Relaxed structures: amorphous Ge31Ga13Te44.8Se11.2

A learned potential made each cell by melting and quenching, and set its density. DFT then relaxed only the atoms.

A cell of the glass (Ga10Ge25Se9Te36), relaxed in r2SCAN-D3:
80
Lattice="13.577 0 0 0 13.577 0 0 0 13.577" pbc="T T T"
Se 2.401 7.721 0.106
Ge 2.065 11.333 0.191
Te 12.646 12.358 0.201
Ge 8.351 4.28 0.26
Te 6.614 7.418 0.567
Ge 12.75 8.746 0.634
Te 10.016 8.276 0.724
Te 8.969 11.473 0.795
Ga 7.841 0.358 0.905
Ge 2.658 2.015 0.971
Te 0.112 2.601 1.035
Ge 6.644 10.02 1.052
Te 9.594 2.18 1.419
Ge 10.558 5.688 1.411
Ge 3.857 5.828 1.754
Te 13.256 6.279 1.851
Ga 13.374 0.305 2.231
Te 5.584 13.536 2.166
Te 6.077 3.875 2.398
Te 12.791 10.125 2.987
Ge 4.051 2.208 3.125
Te 1.987 12.777 3.138
Te 5.405 9.918 3.401
Te 2.277 4.409 3.604
Ga 0.125 7.868 3.942
Te 11.606 0.799 4.055
Se 9.16 8.407 4.444
Ga 6.191 12.274 4.425
Se 2.394 8.254 4.632
Te 8.811 12.437 4.671
Ge 7.095 4.268 4.836
Ge 2.875 0.865 4.918
Te 9.753 4.442 4.879
Ga 6.854 8.645 5.206
Ga 3.198 6.117 5.341
Ge 10.981 10.126 5.379
Te 6.192 2.112 5.901
Te 5.876 6.297 5.959
Ge 9.997 6.76 6.009
Ge 13.002 0.348 6.124
Te 12.447 7.608 6.294
Te 4.417 12.827 6.283
Te 0.381 11.486 6.403
Ge 1.196 2.036 6.459
Ge 0.21 4.485 6.604
Se 6.382 9.822 7.201
Ga 9.421 12.746 7.216
Te 2.539 5.295 7.734
Se 11.366 0.54 7.932
Se 9.035 6.8 8.147
Te 10.44 10.571 8.313
Ga 8.302 9.084 8.411
Ge 5.734 1.983 8.6
Ge 10.415 2.919 8.618
Ge 2.788 8.192 8.606
Ge 1.36 12.363 8.637
Te 7.343 13.237 8.727
Te 2.106 1.252 8.766
Te 12.712 4.379 9.117
Te 7.266 3.97 9.519
Te 3.392 11.02 9.548
Te 0.431 8.268 10.158
Se 13.361 12.072 10.432
Se 4.229 7.114 10.503
Ge 8.747 13.224 10.931
Te 7.792 9.049 11.013
Te 10.4 1.818 11.19
Te 1.295 4.159 11.259
Ge 1.431 10.497 11.338
Ga 1.999 6.641 11.532
Ge 10.303 7.955 11.576
Ge 9.77 10.906 11.579
Ge 7.948 2.865 11.756
Ge 0.038 0.74 12.1
Se 6.845 0.626 12.181
Te 10.472 5.176 12.163
Te 2.757 0.203 12.571
Ga 4.535 8.248 12.663
Te 4.866 10.851 12.874
Te 3.736 4.027 13.169

A cell of the glass (Ga10Ge24Se9Te35), relaxed in r2SCAN-D3:
78
Lattice="13.4625 0 0 0 13.4625 0 0 0 13.4625" pbc="T T T"
Ge 8.398 2.822 0.338
Ge 5.659 6.638 0.291
Ge 8.26 6.502 0.436
Te 3.65 9.517 0.361
Ge 2.217 11.697 0.384
Te 5.749 3.952 0.472
Ge 8.912 10.339 0.579
Ga 1.466 8.091 0.816
Ge 6.405 10.667 1.03
Ge 11.333 2.727 1.189
Te 6.198 13.315 1.451
Ge 2.564 2.573 1.958
Se 11.776 5.138 2.217
Te 10.345 9.439 2.513
Te 0.805 11.574 2.635
Ge 9.457 5.899 2.696
Ga 6.16 4.271 3.088
Se 0.885 7.953 3.15
Ge 1.29 0.696 3.265
Te 8.658 3.413 3.287
Te 12.113 1.274 3.415
Ge 2.602 6.112 3.399
Se 6.189 9.984 3.484
Se 6.159 6.57 3.737
Se 1.259 3.974 3.8
Te 4.749 2.285 3.924
Ge 2.487 9.817 4.036
Ga 8.533 10.349 4.143
Ge 5.872 12.638 4.22
Te 8.556 12.947 4.348
Ge 12.318 3.88 4.424
Ge 9.622 6.664 5.137
Te 2.621 13.455 5.419
Ga 5.269 6.742 5.975
Te 12.054 7.04 5.96
Se 8.698 8.756 6.104
Te 2.663 6.173 6.189
Se 1.092 9.734 6.171
Te 12.031 12.752 6.397
Ge 4.191 2.858 6.558
Ga 1.022 12.058 6.941
Te 5.321 9.15 7.01
Ge 8.717 5.205 7.057
Te 5.656 0.739 7.264
Te 9.857 2.768 7.263
Ga 2.819 8.562 7.439
Te 0.679 2.387 7.469
Te 6.131 4.776 7.505
Ga 10.64 8.378 7.741
Ge 7.822 1.365 8.487
Te 8.567 12.294 8.594
Ga 11.198 12.355 8.75
Ga 12.057 2.91 8.979
Ge 2.167 4.704 9.068
Te 9.418 6.473 9.19
Te 2.4 12.164 9.17
Ge 1.767 1.194 9.571
Te 11.581 9.936 9.602
Te 13.004 5.216 9.965
Te 2.094 8.753 9.965
Ge 7.232 8.828 10.281
Se 11.411 0.923 10.373
Te 3.463 2.874 10.528
Ge 3.078 6.456 10.751
Te 7.344 1.746 11.03
Te 5.838 6.548 11.033
Ga 7.972 12.66 11.213
Ge 0.145 0.797 11.454
Te 6 10.957 11.591
Te 9.279 8.415 12.295
Te 13.454 11.785 12.43
Se 9.413 4.81 12.718
Ge 13.006 5.625 12.725
Te 12.884 8.509 12.799
Te 9.913 12.458 12.965
Te 0.209 2.732 13.213
Te 2.332 5.776 13.34
Te 3.765 0.325 13.46

A cell of the glass (Ga10Ge24Se9Te35), relaxed in r2SCAN-D3:
78
Lattice="13.4625 0 0 0 13.4625 0 0 0 13.4625" pbc="T T T"
Se 10.853 0.527 0.06
Te 10.221 10.215 0.134
Te 1.92 4.947 0.3
Ga 12.779 9.699 0.539
Ga 12.722 2.1 0.602
Te 6.715 7.976 0.948
Ga 9.389 7.874 0.969
Te 5.72 4.17 1.42
Te 4.236 11.551 1.497
Ge 2.93 2.977 1.748
Te 8.448 3.379 1.759
Te 1.201 0.854 1.994
Te 12.004 3.796 2.445
Ga 9.879 10.796 2.736
Se 8.14 12.518 2.749
Ge 1.289 5.819 2.935
Te 3.576 7.378 2.908
Te 13.282 8.695 2.883
Ga 5.913 11.769 3.504
Te 9.644 8.252 3.647
Se 11.663 12.241 3.569
Ge 6.928 7.72 3.653
Ge 5.264 5.516 3.849
Ge 0.051 2.226 4.081
Te 2.483 3.649 4.311
Ge 9.664 0.386 4.486
Se 5.013 0.299 4.731
Ga 13.087 10.576 4.67
Te 5.849 9.68 5.06
Se 2.015 11.202 5.088
Te 7.879 3.135 5.327
Te 1.668 7.191 5.836
Ga 6.748 0.969 6.408
Te 11.656 5.379 6.366
Ga 3.347 12.89 6.381
Te 8.544 12.482 6.604
Te 11.649 9.736 6.664
Ge 2.872 9.561 6.879
Ge 9.687 3.743 7.153
Te 5.107 5.228 7.21
Te 11.277 1.643 7.299
Ge 2.303 4.952 7.314
Te 8.009 7.77 7.299
Te 2.125 1.484 7.383
Ge 13.1 7.561 7.817
Ge 13.092 3.637 7.913
Ge 12.753 11.824 8.017
Ge 5.406 7.771 8.081
Te 4.774 11.525 8.159
Ge 9.339 0.438 8.936
Te 5.896 1.242 8.892
Te 1.115 10.022 9.086
Ge 6.216 3.852 9.207
Ge 8.665 4.349 9.381
Ge 8.971 6.859 9.523
Ge 2.087 0.402 9.826
Te 1.755 6.05 9.755
Se 11.17 7.796 9.886
Te 10.692 11.637 9.876
Se 13.188 1.002 10.265
Ge 13.146 4.542 10.361
Ge 3.067 11.505 10.352
Ge 5.725 7.263 10.564
Se 9.85 2.933 10.914
Se 7.845 8.204 11.159
Te 5.606 4.801 11.533
Ge 11.95 6.304 11.642
Te 6.975 11.77 11.606
Te 2.921 2.101 11.674
Ga 12.109 12.84 11.723
Te 3.994 8.717 11.914
Ge 0.429 2.81 11.983
Te 0.403 7.657 12.708
Te 6.532 0.708 12.846
Te 0.63 11.621 12.85
Ga 8.832 1.947 12.954
Te 10.007 5.658 13.215
Ge 5.668 10.208 13.297

A cell of the glass (Ga10Ge25Se9Te36), relaxed in r2SCAN-D3:
80
Lattice="13.577 0 0 0 13.577 0 0 0 13.577" pbc="T T T"
Ga 2.07 11.682 0.023
Ge 4.461 8.445 0.074
Ge 8.485 1.775 0.181
Te 1.226 9.178 0.222
Te 7.325 8.597 0.536
Te 11.557 11.803 1.112
Se 5.818 5.19 1.201
Te 13.154 2.185 1.324
Ge 11.145 3.84 1.902
Ge 7.901 6.244 1.913
Te 9.737 0.241 2.088
Te 2.114 12.822 2.426
Te 12.195 5.966 2.942
Te 3.856 8.761 3.137
Te 8.966 2.994 3.337
Te 5.21 2.054 3.425
Ga 5.215 4.78 3.452
Te 6.38 12.193 3.569
Ge 12.869 12.418 3.558
Ga 3.81 11.328 3.717
Ge 2.512 2.613 3.772
Te 9.19 9.541 3.819
Se 2.921 5.151 4.072
Te 13.187 9.702 4.162
Te 7.049 6.268 4.704
Te 12.557 2.528 4.91
Ge 5.511 8.396 5.105
Se 10.255 12.758 5.12
Ge 7.184 10.323 5.231
Ga 10.155 1.587 5.306
Ge 11.036 8.356 5.298
Ge 11.392 5.196 5.402
Ga 5.06 0.331 5.512
Te 3.587 11.827 6.276
Te 2.731 2.073 6.536
Te 0.111 5.951 6.601
Ge 3.081 4.907 6.683
Te 3.518 7.894 6.713
Ge 0.173 9.869 6.839
Ga 0.2 1.56 6.965
Ge 6.221 1.835 7.3
Te 5.765 4.332 7.377
Ge 10.979 12.376 7.398
Te 7.36 11.963 7.467
Te 8.948 2.225 7.638
Te 0.03 12.583 7.608
Te 11.015 9.758 7.708
Te 7.116 8.252 8.697
Se 12.523 2.371 8.834
Ge 13.4 4.568 8.8
Se 10.271 6.522 8.813
Ge 9.218 13.399 8.94
Ga 4.442 8.307 9.13
Se 3.276 10.371 9.564
Te 2.229 4.234 9.744
Ge 7.182 10.658 9.743
Te 4.632 0.448 9.859
Te 0.275 8.097 10
Ge 12.105 6.083 10.22
Ge 8.428 6.563 10.473
Ge 4.992 11.519 10.636
Ge 9.848 3.487 11.018
Te 7.124 3.705 11.248
Ga 1.922 6.419 11.231
Te 4.473 6.918 11.318
Te 9.188 10.993 11.318
Te 10.316 0.906 11.746
Te 0.964 13.227 11.788
Ge 5.485 1.773 12.021
Ge 12.914 9.83 12.018
Ge 9.058 8.465 12.109
Ge 1.052 2.897 12.221
Ga 11.973 6.074 12.665
Ga 12.477 0.259 13.243
Te 4.739 11.17 13.224
Se 11.239 8.309 13.337
Se 6.62 0.269 13.43
Te 3.454 2.614 13.444
Se 10.118 4.657 13.391
Te 0.861 5.566 13.467

A cell of the glass (Ga10Ge24Se9Te35), relaxed in r2SCAN-D3:
78
Lattice="13.4625 0 0 0 13.4625 0 0 0 13.4625" pbc="T T T"
Ge 11.11 7.66 0.39
Ga 6.853 3.791 0.701
Ge 6.696 9.448 0.742
Se 3.114 5.064 1.322
Te 4.009 9.043 1.416
Ge 2.614 2.113 1.648
Ge 4.965 12.898 1.924
Te 2.433 12.758 2.033
Te 7.328 5.906 2.078
Se 11.408 0.627 2.25
Te 5.375 2.068 2.25
Ge 13.121 2.492 2.199
Te 10.942 4.199 2.218
Ga 4.818 6.512 2.168
Ge 11.622 6.749 2.674
Te 12.164 10.337 2.681
Te 8.483 12.098 2.689
Ge 8.961 1.375 2.857
Te 0.679 6.742 3.114
Ga 6.075 11.709 3.764
Ge 4.591 9.588 4.012
Ga 0.291 9.052 4.276
Ge 10.305 11.139 4.503
Te 8.581 9.012 4.672
Ge 11.91 0.225 4.784
Ga 11.051 3.494 4.837
Te 4.344 7.058 4.768
Ge 10.501 7.341 4.812
Te 0.052 2.65 4.967
Se 9.807 1.49 5.434
Te 2.444 10.217 5.402
Ge 2.607 13.163 5.642
Te 4.183 2.376 5.796
Te 5.364 13.228 5.883
Te 9.622 5.259 6.019
Se 12.23 8.458 6.167
Ge 6.608 6.851 6.646
Te 1.927 5.204 6.926
Ga 0.211 7.07 7.689
Te 5.605 9.295 7.714
Se 8.664 12.707 7.802
Se 2.452 13.125 8.292
Ge 3.229 2.099 8.352
Te 12.521 0.99 8.502
Te 9.014 7.565 8.527
Te 5.8 5.142 8.593
Te 1.201 9.285 8.783
Ge 4.836 12.411 8.819
Ga 9.902 0.996 8.928
Te 12.11 5.285 8.852
Ge 3.447 6.04 8.853
Ge 3.609 8.457 9.246
Te 11.616 10.404 9.229
Te 5.697 1.492 9.336
Te 9.03 3.357 9.362
Ge 7.576 9.334 9.692
Ge 9.246 11.39 9.674
Ge 0.533 3.514 9.835
Ge 11.07 7.322 10.355
Se 2.181 5.649 10.915
Ga 12.241 0.344 11.024
Se 9.774 13.188 11.264
Te 3.952 11.615 11.575
Ge 3.725 8.858 11.708
Ga 10.048 3.511 11.758
Te 6.326 8.158 11.786
Ge 12.193 10.27 11.793
Se 5.84 4.229 11.991
Ge 5.492 1.674 12.098
Te 12.534 2.772 12.184
Te 2.674 1.915 12.336
Te 9.565 6.068 12.315
Te 0.226 12.224 12.447
Ga 3.495 4.417 12.512
Te 13.403 8.131 12.664
Te 9.907 9.889 13.086
Te 6.247 11.986 13.089
Te 8.571 2.02 13.334

A cell of the glass (Ga12Ge26Se9Te37), relaxed in r2SCAN-D3:
84
Lattice="13.7743 0 0 0 13.7743 0 0 0 13.7743" pbc="T T T"
Te 3.324 10.581 0.027
Te 13.532 11.483 0.229
Ga 11.474 13.16 0.194
Te 8.25 1.722 0.341
Ge 6.937 4.189 0.565
Te 7.157 9.24 0.706
Ge 9.937 9.612 0.661
Se 4.455 6.637 0.956
Te 11.142 5.507 1.051
Ga 0.832 13.661 1.469
Te 12.425 1.408 1.591
Te 9.548 12.161 1.636
Se 5.727 12.737 2.076
Te 1.305 4.081 2.348
Te 5.21 3.038 2.401
Ga 3.446 11.69 2.445
Ga 2.898 6.215 2.716
Ga 13.117 5.896 2.9
Ge 6.35 10.502 2.882
Te 10.451 8.501 3.05
Ga 10.055 4.556 3.277
Te 0.923 7.979 3.264
Se 1.812 12.983 3.522
Te 9.181 2.051 3.568
Se 4.258 9.743 3.643
Se 8.029 5.715 3.913
Ge 10.585 11.03 3.969
Ge 7.046 3.555 4.14
Te 12.298 0.446 4.938
Te 7.973 10.686 4.928
Te 4.269 6.352 5.012
Ge 7.391 13.423 4.995
Ge 4.368 1.846 5.061
Te 11.976 4.855 5.08
Ge 2.299 8.146 5.881
Te 4.787 13.008 5.858
Se 2.178 2.893 6.085
Ge 10.454 1.98 6.162
Se 6.226 2.99 6.286
Ge 9.709 5.256 6.704
Ga 3.088 4.944 6.893
Te 9.183 7.898 7.177
Te 8.788 0.007 7.321
Ge 12.877 13.38 7.311
Se 1.166 6.351 7.419
Te 5.07 9.475 7.46
Te 1.645 12.951 7.607
Te 11.771 11.04 7.873
Ge 8.971 11.096 7.902
Ge 6.104 11.965 7.936
Ga 1.415 1.748 8.12
Ge 11.638 7.899 8.311
Te 12.536 1.813 8.692
Te 11.546 5.156 8.847
Te 4.979 5.527 8.794
Te 1.316 9.711 9.319
Ge 6.943 8.24 9.404
Ga 3.904 10.177 9.7
Te 8.324 2.665 9.779
Ge 1.218 7.127 9.862
Te 2.792 2.58 10.11
Te 4.47 12.79 10.102
Ge 12.833 11.12 10.429
Te 8.255 10.541 10.594
Ga 6.541 4.371 10.725
Ge 3.478 6.462 10.786
Te 11.425 8.824 10.931
Ge 10.052 4.497 11.064
Ge 12.928 6.612 11.408
Ge 0.92 1.257 11.513
Te 8.108 6.318 11.513
Te 4.935 8.557 11.456
Ge 6.707 12.495 11.533
Te 10.797 13.698 11.479
Ge 8.312 0.762 11.726
Te 13.523 3.678 12.005
Ge 1.869 12.327 12.267
Se 5.309 3.384 12.558
Ga 3.752 5.229 12.93
Ge 11.195 3.107 13.392
Te 0.764 7.422 13.385
Te 2.664 0.852 13.633
Ge 1.447 4.859 13.59
Ga 5.845 11.505 13.665
